Relaxed structures from a DFT study of these cases:
- MoCl5 adsorbed on a full inhibitor layer of CF3C2H4SH (bound by CF3C2H4SH + NH2* → C3H4SF3* + NH3; 3.4 per nm²) on amorphous Si3N4 with 4.3 NH2 and 4.3 NH per nm²
- the reaction N-H* + MoCl5 → N-MoCl4* + HCl at a full inhibitor layer of CF3C2H4SH (bound by CF3C2H4SH + NH2* → C3H4SF3* + NH3; 3.4 per nm²) on amorphous Si3N4 with 4.3 NH2 and 4.3 NH per nm²
- the reaction [C3H4F3S]* + MoCl5 → Cl* + [C3H4F3S]MoCl4 at a full inhibitor layer of CF3C2H4SH (bound by CF3C2H4SH + NH2* → C3H4SF3* + NH3; 3.4 per nm²) on amorphous Si3N4 with 4.3 NH2 and 4.3 NH per nm²
- MoCl5 adsorbed on a full inhibitor layer of CF3C2H4SH (bound by CF3C2H4SH + NH2* → C3H4SF3* + NH3; 3.4 per nm²), less one molecule per cell, on amorphous Si3N4 with 4.3 NH2 and 4.3 NH per nm²
- the reaction N-H* + MoCl5 → N-MoCl4* + HCl at a full inhibitor layer of CF3C2H4SH (bound by CF3C2H4SH + NH2* → C3H4SF3* + NH3; 3.4 per nm²), less one molecule per cell, on amorphous Si3N4 with 4.3 NH2 and 4.3 NH per nm²
- the reaction [C3H4F3S]* + MoCl5 → Cl* + [C3H4F3S]MoCl4 at a full inhibitor layer of CF3C2H4SH (bound by CF3C2H4SH + NH2* → C3H4SF3* + NH3; 3.4 per nm²), less one molecule per cell, on amorphous Si3N4 with 4.3 NH2 and 4.3 NH per nm²

They can include metastable forms and reference structures, such as a clean host or a free molecule. Learned potentials proposed many of the starting structures, and made any amorphous part.

A slab (C6ClF6H30N43S2Si31), relaxed in r2SCAN+rVV10 with the first 39 atoms held:
119
Lattice="10.7284 0 0 0.5929 10.8538 0 0 0 27.5" pbc="T T F"
H 2.188 4.547 6
H 5.754 2.33 6.18
H 10.494 4.261 6.169
H 3.997 7.335 6.398
H 6.981 8.052 6.417
H 3.483 2.948 6.589
H 6.258 10.457 6.727
H 5.228 4.859 6.786
Si 1.007 4.577 6.898
H 1.956 8.568 7.009
H 10.335 1.802 7.178
N 3.734 6.919 7.282
Si 5.192 1.868 7.478
N 3.711 2.662 7.536
N 8.811 6.255 7.483
H 2.967 10.382 7.474
N 5.474 0.144 7.553
H 8.732 0.884 7.605
H 11.187 8.916 7.608
N 0.959 6.191 7.706
Si 7.428 7.49 7.714
N 8.138 0.096 7.828
Si 4.791 5.75 7.882
Si 2.231 7.385 7.867
N 10.335 8.554 8.019
N 1.193 3.546 8.275
Si 10.277 6.88 8.401
N 3.258 10.443 8.433
Si 10.619 2.415 8.501
N 6.178 6.616 8.522
Si 6.697 0.455 8.707
N 6.376 2.136 8.839
Si 2.889 3.427 8.774
Si 9.291 9.658 8.783
Si 8.696 4.95 8.914
N 7.897 8.588 8.904
N 9.094 3.269 8.985
N 3.942 4.813 9.137
N 2.371 7.853 9.543
Si 2.26 0.798 9.613
N 0.539 1.142 9.563
Si 3.48 9.262 9.634
Si 7.499 3.027 9.843
N 9.803 5.955 9.779
N 7.275 4.74 9.896
N 3.072 2.266 10.003
N 4.979 8.645 10.031
Si 6.64 8.918 10.037
Si 6.419 6.197 10.215
N 7.101 10.53 10.342
N 9.644 10.533 10.314
Si 3.923 5.09 10.825
N 3.421 10.565 10.802
Si 10.527 0.27 10.9
Si 1.963 7.069 11.104
N 7.032 7.588 11.09
N 5.005 6.286 11.234
N 2.297 5.338 11.281
Si 10.034 5.761 11.441
N 7.793 2.46 11.465
Si 8.423 10.341 11.509
Si 3.66 2.447 11.625
N 4.631 3.794 11.612
Si 4.697 7.937 11.632
N 0.966 9.689 11.613
N 11.1 7.071 11.716
N 10.511 4.124 11.825
N 3.032 7.987 12.149
N 4.741 1.261 12.235
Si 4.378 10.701 12.246
N 10.498 1.364 12.278
Si 9.43 2.769 12.296
N 8.956 8.856 12.341
Si 1.432 4.251 12.367
Si 10.635 8.576 12.418
H 5.105 4.007 12.488
N 8.738 6.038 12.517
Si 7.909 7.511 12.531
Si 6.456 1.77 12.558
N 2.216 2.702 12.591
N 5.274 9.269 12.621
N 7.393 0.385 12.9
Si 2.129 9.35 12.853
Si 1.288 1.371 13.226
H 8.495 5.287 13.153
N 2.948 10.816 13.306
H 5.389 9.139 13.622
H 7.855 10.659 13.718
N 6.191 2.883 13.825
N 9.027 3.214 13.921
N 0.851 8.777 13.869
H 6.966 3.415 14.196
S 1.313 5.145 14.332
H 9.825 3.63 14.395
S 6.847 7.471 14.411
H 8.717 2.44 14.498
H 5.477 2.691 14.511
H 3.703 5.486 14.454
H 0.965 8.039 14.551
H 3.255 3.774 14.651
C 3.004 4.797 14.935
H 9.111 6.796 14.945
Cl 0.812 1.681 15.21
C 8.154 6.72 15.46
H 7.921 5.663 15.591
C 3.047 4.949 16.448
F 5.376 5.426 16.498
F 4.784 3.352 16.701
H 8.374 8.503 16.665
H 2.805 5.969 16.757
C 8.229 7.43 16.801
H 2.333 4.274 16.923
C 4.409 4.62 16.998
F 10.572 7.128 16.992
H 7.319 7.277 17.385
C 9.389 6.922 17.618
F 9.306 5.598 17.857
F 4.452 4.737 18.334
F 9.463 7.539 18.809

A molecule (C3Cl4F3H4MoS, net moment 1 μB), relaxed in r2SCAN+rVV10:
16
C3Cl4F3H4MoS
F 3.261 2.26 -0.292
C 2.533 1.149 -0.494
F 2.482 0.939 -1.823
F 3.215 0.119 0.043
C 1.156 1.284 0.106
C 0.333 0.023 -0.122
S -1.308 0.288 0.634
H 0.685 2.155 -0.353
H 1.283 1.489 1.17
H 0.794 -0.846 0.342
H 0.198 -0.181 -1.183
Mo -2.696 -1.465 0.419
Cl -1.112 -2.697 -0.739
Cl -4.209 -0.161 1.586
Cl -4.003 -1.413 -1.408
Cl -2.612 -2.942 2.112
